Relaxed structures: amorphous SiO2/HfO2 with an oxide layer of 50% Ho and 50% Tc

Each slab has the added oxide between SiO2 below and HfO2 above. Learned potentials melted, quenched and relaxed it. DFT then relaxed only its middle, for up to 12 steps.

A slab (Hf24Ho4O116Si24Tc4), relaxed in r2SCAN:
172
Lattice="10.5 0 0 0 10.5 0 0 0 31" pbc="T T F"
O 1.223 1.496 5.432
O 0.797 4.043 5.425
O 8.543 4.627 5.401
O 10.306 6.548 5.423
O 3.434 2.932 5.716
O 5.775 4.204 5.662
O 0.224 9.252 5.76
Si 10.056 5 5.905
Si 1.808 2.898 6.041
Si 1.114 0.074 6.213
Si 7.151 4.893 6.225
O 6.842 6.506 6.257
O 2.092 7.518 6.253
Si 0.482 7.724 6.305
O 2.669 10.062 6.266
Si 4.738 3.371 6.619
O 4.549 8.046 6.563
Si 3.081 8.616 6.901
Si 5.918 7.465 7.194
O 5.706 2.26 7.389
O 10.038 4.964 7.536
O 0.391 0.531 7.581
O 1.788 3.089 7.678
O 7.397 4.171 7.671
O 6.677 8.809 7.676
O 8.363 1.619 7.766
O 4.088 4.281 7.815
O 0.072 7.45 7.88
Si 7.131 2.637 8.156
Si 9.507 0.617 8.389
O 1.87 5.605 8.54
O 5.611 6.534 8.486
O 2.691 8.867 8.466
O 8.942 9.605 8.493
Si 2.647 4.184 8.55
Si 0.286 5.98 8.561
Si 7.537 9.067 9.021
O 6.807 10.373 9.63
O 6.89 2.54 9.734
O 9.969 1.097 9.881
O 10.122 5.8 10.018
Si 5.709 7.085 10.005
Si 3.142 9.026 10.038
O 2.864 3.829 10.091
O 7.201 7.831 10.058
O 4.554 8.204 10.259
Si 6.799 1.154 10.555
O 3.258 0.055 10.674
O 1.968 8.339 10.923
O 9.496 3.37 10.973
O 5.579 5.791 11
Si 9.568 1.786 11.3
Si 9.946 4.884 11.365
O 5.518 1.106 11.461
O 8.053 1.136 11.579
Si 2.309 3.834 11.601
O 2.124 2.256 11.869
O 0.986 4.684 11.943
Si 2.868 0.819 12.117
Si 5.12 4.919 12.302
O 3.464 4.706 12.448
O 8.91 5.528 12.399
O 5.679 3.429 12.499
Si 1.904 8.602 12.538
O 10.139 1.363 12.725
O 1.961 10.202 12.846
Si 5.471 1.834 12.914
O 0.498 8.031 13.082
O 3.128 7.834 13.21
O 3.961 1.326 13.253
O 8.442 8.74 13.389
O 5.478 5.84 13.587
Ho 8.535 0.461 13.832
O 6.612 1.386 13.911
Ho 7.701 6.382 13.872
Si 9.826 8.32 14.147
Ho 3.346 6.186 14.368
O 9.492 6.958 15.003
O 2.09 4.424 15.213
O 10.119 9.402 15.314
O 7.338 4.639 15.483
O 6.875 8.045 15.521
O 10.29 2.933 15.615
O 1.999 7.219 15.873
O 7.455 0.152 16.071
O 4.447 6.749 16.282
Tc 0.866 3.982 16.367
Tc 7.129 9.151 16.782
O 0.025 5.399 16.862
Ho 0.029 7.755 16.893
Tc 7.21 4.663 17.213
Tc 3.133 7.071 17.389
O 7.416 6.306 17.531
O 1.573 3.19 17.73
O 5.671 4.011 17.7
O 8.561 8.752 17.736
O 5.674 9.223 17.687
O 8.524 3.702 17.83
O 2.443 5.631 17.886
O 1.952 8.498 17.893
O 4.04 7.439 18.909
O 10.416 7.576 19.428
O 3.567 2.264 19.646
O 0.007 2.323 19.73
O 7.039 2.35 19.721
O 0.061 4.791 19.724
O 7.074 10.098 19.75
O 10.491 10.077 19.72
O 3.574 4.743 19.805
O 7.055 4.84 19.752
O 7.051 7.621 19.767
O 3.516 9.863 19.805
Hf 1.639 8.915 19.913
Hf 1.792 3.444 19.982
Hf 5.295 3.468 20.011
Hf 5.386 8.852 19.978
Hf 8.804 3.492 20.052
Hf 8.759 8.768 20.058
Hf 0.061 6.153 21.134
O 1.919 7.275 21.05
Hf 3.54 0.897 21.2
Hf 0.017 0.952 21.245
Hf 7.043 0.965 21.239
Hf 7.044 6.186 21.218
Hf 3.562 6.05 21.277
O 5.147 7.316 21.318
O 1.81 2.05 21.457
O 5.266 2.051 21.49
O 8.78 2.071 21.535
O 8.855 7.301 21.462
O 1.777 4.776 21.677
O 5.326 4.764 21.683
O 8.809 4.798 21.665
O 1.736 10.035 21.673
O 5.321 10.029 21.664
O 8.799 10.028 21.689
O 3.541 0.675 23.347
O 7.046 0.675 23.347
O 0.034 0.678 23.352
O 0.044 5.93 23.361
O 3.55 5.93 23.353
O 7.045 5.928 23.356
O 3.545 3.401 23.538
O 7.044 3.4 23.547
O 3.541 8.649 23.546
O 7.044 8.647 23.549
O 0.042 3.404 23.55
O 0.04 8.65 23.553
Hf 1.795 4.52 23.837
Hf 5.295 4.519 23.835
Hf 8.792 4.52 23.843
Hf 1.79 9.767 23.836
Hf 5.293 9.763 23.83
Hf 8.79 9.767 23.837
Hf 0.041 1.932 24.937
Hf 3.543 1.932 24.929
Hf 7.041 1.927 24.933
Hf 0.042 7.183 24.946
Hf 3.543 7.181 24.939
Hf 7.042 7.18 24.943
O 1.79 0.64 25.303
O 5.293 0.636 25.299
O 8.788 0.637 25.31
O 1.801 5.888 25.311
O 5.293 5.886 25.312
O 8.791 5.887 25.318
O 1.796 3.08 25.359
O 5.289 3.078 25.36
O 8.79 3.079 25.367
O 1.792 8.331 25.367
O 5.292 8.329 25.363
O 8.79 8.331 25.371

A slab (Hf24Ho4O116Si24Tc4), relaxed in r2SCAN:
172
Lattice="10.5 0 0 0 10.5 0 0 0 31" pbc="T T F"
O 4.267 8.167 5.305
O 4.216 2.88 5.433
O 5.078 5.465 5.358
O 3.462 0.288 5.548
O 9.48 2.924 5.745
O 1.594 2.156 5.827
O 6.843 3.628 5.797
O 1.657 8.867 5.944
Si 5.203 6.975 5.984
Si 3.172 1.799 6.104
Si 5.261 3.991 6.058
O 6.788 7.422 6.086
Si 3.259 9.254 6.055
O 10.28 0.239 6.18
O 8.656 5.58 6.267
O 9.494 8.159 6.316
Si 0.085 1.847 6.376
Si 8.335 3.964 6.372
Si 8.275 7.118 6.748
Si 0.212 9.227 6.667
O 4.516 6.729 7.423
O 3.715 9.208 7.625
O 3.427 1.845 7.715
O 4.916 3.97 7.67
O 0.013 2.103 7.977
O 8.313 3.641 7.952
O 0.502 9.185 8.286
O 8.092 7.309 8.368
Si 3.869 7.798 8.423
Si 4.4 2.756 8.643
Si 9.313 2.744 8.846
O 2.362 7.375 8.851
O 5.733 1.923 9.039
Si 1.075 8.204 9.424
O 8.325 1.62 9.508
O 10.367 7.171 9.785
O 3.637 3.27 9.928
Si 8.748 7.339 9.853
O 4.636 7.835 9.86
O 10.169 3.424 10.087
Si 6.865 1.873 10.153
O 1.486 9.191 10.627
O 8.084 6.138 10.738
O 8.394 8.723 10.664
O 6.872 3.316 10.913
O 0.57 1.2 11.126
O 3.681 5.607 11.077
O 6.395 0.751 11.208
Si 3.489 4.009 11.337
Si 4.425 7.04 11.255
Si 0.446 2.802 11.397
O 1.973 3.551 11.791
Si 0.957 10.241 11.775
O 5.859 6.976 11.954
Si 7.347 6.369 12.171
Si 8.662 8.976 12.271
O 4.701 3.633 12.378
Si 6.359 3.553 12.431
O 3.441 7.802 12.354
O 10.193 9.441 12.45
O 1.216 6.11 12.732
O 2.099 0.005 12.836
Si 6.559 0.67 12.828
O 10.201 3.177 12.764
O 7.077 4.941 12.932
O 8.23 7.515 12.951
O 7.818 10.155 12.985
O 6.792 2.25 13.314
Si 2.407 6.948 13.336
O 5.309 0.107 13.614
Ho 0.841 4.439 13.947
Ho 3.513 9.667 14.069
O 3.31 6.007 14.377
O 1.949 8.008 14.476
O 2.567 3.124 14.758
O 9.386 5.033 15.201
O 9.328 0.466 15.467
O 4.222 8.094 15.607
O 2.84 0.531 15.775
O 9.631 8.237 15.775
O 7.187 9.244 15.805
Tc 3.012 2.199 16.146
O 1.65 5.588 16.076
Tc 2.797 6.893 16.091
O 6.975 6.244 16.234
Tc 8.83 9.614 16.325
Tc 8.359 5.278 16.566
O 4.654 2.487 16.669
O 1.708 8.095 16.889
O 7.871 3.733 17.14
Ho 5.718 8.215 17.189
O 1.949 2.604 17.369
O 3.806 6.521 17.493
Ho 6.386 1.336 17.806
O 9.245 6.132 17.756
O 10.175 9.646 17.849
O 5.024 10.14 17.891
O 7.906 10.251 17.918
Si 1.093 8.894 18.167
O 2.126 10.018 18.57
O 5.84 7.661 19.271
O 0.706 7.798 19.309
O 5.242 1.641 19.545
O 10.37 1.494 19.648
O 7.821 1.597 19.605
Hf 3.876 10.317 19.624
O 0.079 4.781 19.708
O 5.359 4.755 19.671
O 2.843 4.865 19.748
Hf 9.12 10.336 19.743
O 2.786 1.586 19.838
O 8.105 4.869 19.813
O 8.433 8.338 19.807
Hf 4.198 6.49 20.008
Hf 9.425 6.527 20.035
O 3.329 8.319 19.951
Hf 4.036 3.224 20.203
Hf 9.36 3.191 20.166
O 0.262 9.926 21.002
O 5.553 10.012 20.951
Hf 6.752 8.28 21.063
Hf 1.319 1.277 21.182
Hf 6.57 1.348 21.244
Hf 1.437 4.878 21.24
Hf 6.68 4.859 21.241
Hf 1.633 8.337 21.192
O 5.523 6.612 21.528
O 0.288 6.661 21.495
O 0.274 3.089 21.576
O 5.492 3.1 21.612
O 2.732 10.168 21.634
O 8.024 10.253 21.555
O 8.028 3.084 21.705
O 2.816 6.552 21.669
O 8.057 6.596 21.651
O 2.772 3.208 21.752
O 1.628 1.371 23.336
O 6.878 1.368 23.337
O 1.628 4.869 23.338
O 6.875 4.87 23.338
O 1.628 8.37 23.335
O 6.878 8.366 23.335
O 4.155 1.37 23.537
O 9.408 1.367 23.536
O 4.156 4.873 23.536
O 9.406 4.865 23.537
O 4.157 8.371 23.534
O 9.406 8.368 23.534
Hf 3.045 3.121 23.821
Hf 8.295 3.116 23.822
Hf 3.044 6.622 23.821
Hf 8.295 6.617 23.82
Hf 3.045 10.119 23.821
Hf 8.296 10.118 23.821
Hf 0.384 1.366 24.924
Hf 5.631 1.369 24.923
Hf 0.381 4.865 24.923
Hf 5.63 4.87 24.924
Hf 0.381 8.366 24.922
Hf 5.633 8.368 24.922
O 1.679 3.117 25.294
O 4.485 3.122 25.349
O 6.926 3.118 25.293
O 9.738 3.115 25.348
O 1.679 6.62 25.294
O 4.488 6.622 25.348
O 6.93 6.621 25.295
O 9.739 6.616 25.346
O 1.679 10.118 25.294
O 4.487 10.119 25.348
O 6.928 10.121 25.292
O 9.738 10.116 25.348

A slab (Hf24Ho4O116Si24Tc4), relaxed in r2SCAN:
172
Lattice="10.5 0 0 0 10.5 0 0 0 31" pbc="T T F"
O 6.141 0.869 5.317
O 4.824 8.987 5.438
O 6.362 3.542 5.543
O 5.346 5.989 5.495
O 8.602 1.873 5.604
O 3.577 0.885 5.937
Si 7.016 2.098 5.944
Si 4.957 0.007 6.045
O 0.947 1.643 6.078
O 10.083 3.88 6.066
O 9.335 6.486 6.128
Si 5.143 7.518 6.105
O 1.465 5.712 6.171
Si 9.977 2.309 6.412
Si 5.979 4.816 6.473
Si 10.425 5.354 6.623
O 6.708 7.78 6.585
O 1.809 9.721 6.729
Si 2.174 0.802 6.758
Si 7.979 6.825 7.003
O 3.753 7.246 6.968
O 7.331 5.355 7.192
Si 2.366 6.455 7.322
O 6.782 2.084 7.556
O 5.356 10.391 7.642
O 5.014 4.557 7.754
O 1.222 7.476 7.867
O 9.706 1.882 7.959
Si 1.21 9.049 8.077
O 10.347 5.186 8.238
O 8.545 7.534 8.323
Si 6.513 0.741 8.413
O 2.41 1.189 8.354
O 2.702 5.34 8.449
O 10.334 9.829 8.352
O 7.905 10.429 8.432
Si 9.359 0.531 8.793
O 8.164 3.633 9.109
Si 4.13 4.897 9.07
O 2.101 9.402 9.413
Si 9.482 4.457 9.45
Si 2.458 0.444 9.797
O 6.083 1.314 9.848
O 4.793 6.19 9.791
Si 8.895 7.337 9.962
O 3.89 3.737 10.163
O 9.424 0.939 10.324
O 10.48 3.465 10.293
O 8.848 5.747 10.272
O 3.828 0.362 10.642
O 10.44 7.687 10.625
O 1.455 1.274 10.728
O 7.766 8.203 10.825
Si 0.005 1.977 10.967
Si 5.24 0.937 11.15
Si 4.261 6.618 11.242
O 2.72 7.117 11.177
Si 1.115 7.124 11.642
Si 4.024 3.679 11.781
O 5.271 7.719 11.845
O 6.095 10.228 11.847
O 0.885 5.541 11.955
Si 6.66 8.689 11.952
O 4.924 2.323 12.051
O 4.555 5.242 12.2
O 10.181 1.977 12.503
O 2.6 3.613 12.563
O 9.002 5.57 13.003
O 1.144 7.84 13.13
Si 1.552 4.711 13.18
O 7.037 8.335 13.466
O 0.398 4.12 14.142
O 2.402 5.726 14.132
Ho 5.503 7.098 14.233
O 2.304 1.731 14.387
Si 2.112 7.344 14.379
O 3.58 7.954 14.377
Ho 10.492 1.956 14.491
O 8.508 3.196 14.502
Tc 8.869 4.88 14.506
O 4.314 10.428 14.866
O 7.29 5.619 14.977
O 0.127 0.066 15.458
Tc 3.472 1.208 15.521
O 4.593 2.483 15.818
O 1.402 7.422 15.859
O 9.684 5.522 15.959
O 5.381 6.687 16.389
O 2.507 0.744 16.937
O 10.476 2.422 16.921
O 7.32 3.744 17.034
Hf 6.976 5.801 17.19
Hf 0.021 6.948 17.247
Hf 0.392 0.305 17.287
O 8.424 7.428 17.272
O 5.372 0.618 17.532
O 3.026 3.731 17.544
Ho 3.486 5.947 17.511
O 8.781 0.362 17.773
Hf 8.581 2.553 17.931
O 0.046 8.885 17.936
O 3.847 8.979 17.907
O 1.284 5.591 17.994
Ho 5.056 2.798 18.135
O 5.339 4.967 18.205
Hf 1.263 3.572 18.446
Hf 8.512 9.059 18.585
O 9.496 4.077 18.831
Tc 4.826 10.008 18.806
O 6.461 9.256 18.961
O 0.404 1.435 19.236
O 7.104 2.14 19.246
O 7.34 6.136 19.233
O 3.983 1.208 19.412
O 9.974 6.771 19.491
O 3.87 6.639 19.551
O 2.239 3.47 20.115
Hf 5.632 5.512 20.182
Tc 9.043 5.31 20.392
O 9.295 9.388 20.405
O 5.036 3.622 20.493
O 4.279 9.466 20.463
O 1.321 9.336 20.949
Hf 0.097 0.576 20.966
O 7.48 4.401 20.982
Hf 3.469 2.291 21.144
Hf 6.984 2.39 21.24
O 10.229 4.469 21.176
Hf 3.442 7.763 21.206
Hf 0.046 7.865 21.221
O 8.75 1.411 21.613
O 1.724 6.781 21.641
O 1.786 1.326 21.746
O 5.32 1.41 21.75
O 8.817 6.636 21.692
O 5.086 6.687 21.724
O 3.48 2.683 23.365
O 6.988 2.68 23.364
O 10.486 2.681 23.367
O 3.48 7.933 23.362
O 6.988 7.931 23.36
O 10.485 7.93 23.362
O 3.488 0.158 23.556
O 6.989 0.156 23.558
O 10.489 0.154 23.557
O 3.488 5.406 23.557
O 6.99 5.404 23.552
O 10.491 5.403 23.558
Hf 1.738 1.275 23.85
Hf 5.239 1.273 23.848
Hf 8.74 1.272 23.85
Hf 1.738 6.524 23.848
Hf 5.24 6.522 23.843
Hf 8.741 6.521 23.845
Hf 3.488 3.94 24.948
Hf 6.99 3.939 24.945
Hf 3.487 9.189 24.946
Hf 6.989 9.185 24.945
Hf 10.488 9.186 24.947
Hf 10.489 3.937 24.951
O 1.737 2.647 25.322
O 5.238 2.648 25.316
O 8.739 2.645 25.32
O 1.736 7.897 25.318
O 5.239 7.896 25.311
O 8.738 7.894 25.314
O 1.741 5.09 25.378
O 5.242 5.088 25.372
O 8.738 5.088 25.374
O 1.739 10.339 25.376
O 5.238 10.337 25.375
O 8.739 10.335 25.377

A slab (Hf24Ho4O116Si24Tc4), relaxed in r2SCAN:
172
Lattice="10.5 0 0 0 10.5 0 0 0 31" pbc="T T F"
O 1.266 4.502 5.427
O 0.423 7.21 5.535
O 9.204 5.132 5.604
O 2.024 1.841 5.753
O 6.231 4.824 5.792
O 1.295 9.807 5.82
O 7.524 7.031 5.861
O 6.347 9.361 5.942
Si 0.225 5.643 5.992
O 9.134 9.117 5.975
O 3.734 3.728 6.136
Si 7.704 5.474 6.198
Si 2.143 3.384 6.256
Si 0.193 8.676 6.26
O 3.873 10.435 6.344
Si 7.675 8.526 6.422
Si 2.305 0.413 6.486
Si 4.957 4.532 6.82
Si 5.14 9.681 7.017
O 4.251 5.845 7.459
O 0.579 5.734 7.585
O 7.866 5.01 7.747
O 1.551 3.405 7.798
O 4.654 8.32 7.756
O 0.396 8.59 7.852
O 5.615 3.677 8.037
O 7.579 8.41 8.048
O 2.048 0.667 8.069
O 5.914 10.472 8.219
O 7.849 2.363 8.486
Si 4.088 7.032 8.546
Si 7.139 3.821 8.566
Si 1.022 4.642 8.71
O 2.556 7.418 8.896
Si 7.001 9.549 9.042
Si 1.189 8.236 9.2
O 10.252 3.83 9.373
O 8.271 10.477 9.437
Si 2.157 0.476 9.695
O 4.945 6.653 9.816
Si 8.013 1.498 9.881
O 1.412 9.598 10.024
O 7.024 4.36 10.096
O 1.826 5.056 10.054
O 0.165 7.433 10.105
O 1.352 1.752 10.285
O 6.458 8.796 10.35
O 3.562 0.269 10.525
Si 0.136 2.766 10.518
O 6.706 1.527 10.809
O 9.255 1.993 10.854
O 8.841 6.008 10.944
Si 5.565 7.598 10.966
Si 7.461 5.326 11.312
Si 9.914 7.099 11.499
Si 1.487 5.005 11.692
O 4.334 8.348 11.699
O 6.423 6.502 11.786
O 0.495 3.62 11.885
Si 3.977 9.947 11.91
O 0.565 6.204 12.267
Si 6.483 1.202 12.404
O 9.24 8.239 12.362
O 5.353 0.053 12.503
O 2.826 4.903 12.494
O 7.72 4.32 12.578
O 5.833 2.546 13.026
O 2.764 9.988 12.963
O 7.928 0.836 13.073
Ho 9.298 2.81 13.527
Si 6.599 3.789 13.743
O 5.605 4.941 14.089
Ho 9.024 9.542 14.066
Ho 3.634 5.575 14.293
O 0.578 9.243 14.272
Si 2.166 9.256 14.317
O 2.957 7.776 14.526
O 7.679 3.216 14.778
O 9.883 1.354 15.035
O 3.21 3.25 15.013
O 10.44 4.271 14.997
O 7.652 7.732 15.027
O 5.107 1.15 15.43
O 2.743 9.95 15.68
O 5.031 6.702 15.921
O 2.182 5.568 16.016
Tc 4.243 2.413 16.129
O 8.255 10.228 16.191
Tc 6.739 7.101 16.339
Hf 3.784 8.412 16.401
Tc 0.742 4.746 16.469
O 7.288 5.514 16.618
O 5.69 8.962 16.564
Tc 9.121 1.358 16.674
O 5.363 3.582 16.689
O 9.095 3.056 17.119
O 1.207 3.423 17.369
O 10.383 5.913 17.442
O 7.326 1.515 17.509
O 3.416 1.808 17.518
O 10.249 0.752 17.718
O 7.371 7.737 17.875
Hf 6.829 10.108 17.892
O 3.155 7.589 17.984
Ho 7.069 3.619 18.289
O 8.216 9.971 19.166
O 5.297 10.382 19.228
O 5.272 2.724 19.268
O 5.87 5.211 19.326
O 2.19 0.267 19.403
O 8.742 5.167 19.428
O 1.881 5.352 19.491
Hf 0.048 6.42 19.623
Hf 3.848 1.315 19.665
O 5.352 7.663 19.745
Hf 3.377 6.929 19.885
Hf 7.183 6.739 20.026
O 1.387 7.88 20.044
O 9.127 7.694 20.121
O 7.34 3.069 20.524
O 0.163 3.043 20.78
O 3.409 2.917 20.893
Hf 5.388 4.013 20.865
Hf 8.666 9.539 21.037
Hf 1.876 9.643 20.953
Hf 8.941 3.993 21.102
Hf 1.818 4.084 21.062
Hf 5.403 9.295 21.077
O 3.522 8.352 21.26
O 3.73 5.452 21.39
O 7.093 8.177 21.433
O 3.769 0.306 21.483
O 0.087 5.55 21.467
O 0.033 10.348 21.471
O 7.041 0.173 21.561
O 7.113 5.418 21.563
O 1.862 4.279 23.157
O 5.366 4.271 23.16
O 8.862 4.274 23.158
O 1.857 9.525 23.157
O 5.364 9.522 23.163
O 8.854 9.525 23.161
O 1.86 6.802 23.343
O 8.858 6.799 23.347
O 1.863 1.549 23.359
O 5.363 1.546 23.366
O 8.861 1.55 23.361
O 5.359 6.795 23.351
Hf 0.109 0.435 23.647
Hf 0.109 5.684 23.635
Hf 3.608 5.682 23.641
Hf 7.11 5.68 23.641
Hf 3.61 0.435 23.653
Hf 7.111 0.432 23.654
Hf 1.863 3.021 24.743
Hf 5.364 3.017 24.748
Hf 8.864 3.02 24.745
Hf 1.859 8.265 24.736
Hf 5.361 8.263 24.741
Hf 8.859 8.264 24.739
O 0.111 4.31 25.108
O 3.61 4.308 25.113
O 7.114 4.308 25.116
O 0.105 9.554 25.112
O 3.605 9.553 25.115
O 7.108 9.552 25.121
O 0.114 1.869 25.174
O 3.612 1.869 25.18
O 7.114 1.867 25.182
O 0.11 7.114 25.163
O 3.607 7.113 25.167
O 7.109 7.111 25.168

A slab (Hf24Ho4O116Si24Tc4), relaxed in r2SCAN:
172
Lattice="10.5 0 0 0 10.5 0 0 0 31" pbc="T T F"
O 4.432 2.27 5.247
O 1.666 3.479 5.363
O 6.175 0.134 5.532
O 9.395 3.806 5.591
O 7.003 2.709 5.664
O 8.606 9.774 5.915
Si 5.783 1.675 5.974
Si 3.135 2.977 5.979
O 7.207 5.324 6.207
O 6.801 7.912 6.188
O 0.163 8.031 6.238
Si 0.353 3.848 6.315
Si 7.929 3.869 6.317
Si 7.053 9.508 6.358
O 0.58 0.2 6.472
O 3.737 4.37 6.545
O 2.503 6.864 6.691
Si 10.016 9.482 6.655
O 0.433 5.36 6.931
O 2.725 1.775 6.985
Si 6.63 6.561 7.093
Si 0.928 6.899 7.144
Si 3.577 5.791 7.29
O 5.041 6.431 7.382
Si 1.262 1.297 7.475
O 0.365 2.667 7.462
O 5.627 1.62 7.608
O 8.175 3.65 7.904
O 6.676 9.743 7.931
O 9.646 9.429 8.223
O 7.392 6.573 8.538
Si 6.426 0.661 8.666
O 2.892 5.455 8.722
O 0.65 7.372 8.7
O 1.536 0.612 8.903
O 7.923 1.244 8.928
Si 8.249 2.799 9.283
Si 10.272 8.573 9.45
O 9.743 3.064 9.808
O 5.548 0.307 9.948
Si 8.061 6.569 10.018
O 8.967 7.9 10.213
Si 2.74 5.697 10.301
O 7.141 3.112 10.509
O 9.085 5.386 10.49
O 0.603 9.495 10.48
Si 1.47 0.469 10.56
O 1.272 4.992 10.606
O 1.729 2.183 10.711
Si 10.292 4.306 10.731
O 4.202 5.032 10.847
O 6.702 6.4 10.951
O 2.872 7.153 10.959
O 3.048 10.454 10.962
Si 4.529 0.617 11.144
O 4.787 2.183 11.524
Si 5.459 5.644 11.646
Si 6.294 2.788 11.869
Si 1.05 2.378 12.168
O 10.351 3.51 12.169
O 0.755 0.764 12.255
O 6.015 4.322 12.536
Ho 3.695 8.401 12.452
O 4.971 10.248 12.458
O 4.994 6.517 12.96
O 6.836 1.88 13.061
O 2.108 3.002 13.219
O 1.676 8.692 13.234
Ho 5.361 0.938 14.277
O 9.902 10.011 14.32
O 7.383 6.15 14.422
O 4.442 2.953 14.489
Si 2.866 3.492 14.512
Hf 5.238 5.047 14.511
Tc 1.039 9.704 14.48
O 3.287 5.054 14.607
O 4.587 8.942 14.617
O 2.118 0.671 14.726
O 9.625 7.292 15.333
O 6.521 3.784 15.71
Tc 8.038 7.037 15.718
O 2.047 2.99 15.811
O 1.228 8.76 15.847
Si 5.199 8.253 15.905
O 6.965 8.553 15.867
O 9.02 2.775 16.023
O 5.233 6.617 16.041
O 6.551 1.003 16.231
Si 2.036 1.464 16.279
Tc 7.489 2.572 16.643
O 0.69 0.871 16.869
O 3.387 0.968 16.951
O 7.95 6.043 17.105
O 4.945 9.129 17.239
Hf 7.043 9.879 17.778
O 8.422 0.932 17.856
O 8.925 8.912 17.87
O 7.282 3.279 18.156
Hf 10.181 10.498 18.322
O 2.186 3.061 18.465
Ho 6 5.866 18.537
Hf 3.758 10.424 18.648
O 1.878 9.425 18.677
O 6.657 8.023 18.916
O 5.894 0.181 19.181
O 5.074 4.349 19.552
O 0.73 1.321 19.696
O 3.621 1.545 19.78
O 4.181 6.811 19.801
O 0.377 6.948 19.916
Tc 1.913 2.752 20.092
O 7.511 5.802 20.088
Ho 8.768 7.839 20.066
Hf 2.131 8.003 20.18
O 9.588 9.964 20.201
O 0.824 4.059 20.365
O 3.85 9.293 20.373
Hf 5.158 2.654 20.644
Hf 5.544 8.366 20.606
O 7.235 2.659 20.669
O 3.2 3.661 21.076
O 7.246 9.206 21.223
Hf 7.476 0.673 21.522
Hf 4.141 5.495 21.463
O 1.399 9.098 21.541
Hf 0.444 0.306 21.58
Hf 7.545 4.549 21.639
Hf 0.235 5.673 21.6
O 1.85 1.72 21.846
O 2.266 6.425 21.804
O 9.417 4.215 21.869
O 5.539 6.939 22.01
O 9.244 6.931 22.026
O 5.662 1.268 22.062
O 9.236 1.333 22.098
O 5.553 4.118 22.067
O 0.436 0.31 23.677
O 3.938 0.314 23.677
O 7.444 0.31 23.677
O 0.435 5.56 23.678
O 3.934 5.563 23.676
O 7.444 5.561 23.677
O 0.436 2.838 23.873
O 3.932 2.841 23.87
O 7.433 2.838 23.875
O 0.432 8.088 23.876
O 3.932 8.09 23.873
O 7.43 8.087 23.875
Hf 2.183 1.727 24.16
Hf 5.682 1.728 24.161
Hf 9.184 1.725 24.16
Hf 2.181 6.978 24.162
Hf 5.68 6.977 24.163
Hf 9.181 6.975 24.163
Hf 0.435 4.312 25.262
Hf 3.933 4.312 25.26
Hf 7.436 4.312 25.262
Hf 0.433 9.562 25.262
Hf 3.933 9.563 25.262
Hf 7.433 9.561 25.262
O 2.183 0.357 25.633
O 5.685 0.357 25.631
O 9.185 0.355 25.635
O 2.183 5.608 25.635
O 5.684 5.606 25.632
O 9.186 5.606 25.637
O 2.185 3.166 25.686
O 5.681 3.167 25.686
O 9.185 3.166 25.684
O 2.184 8.417 25.688
O 5.679 8.416 25.69
O 9.181 8.415 25.687
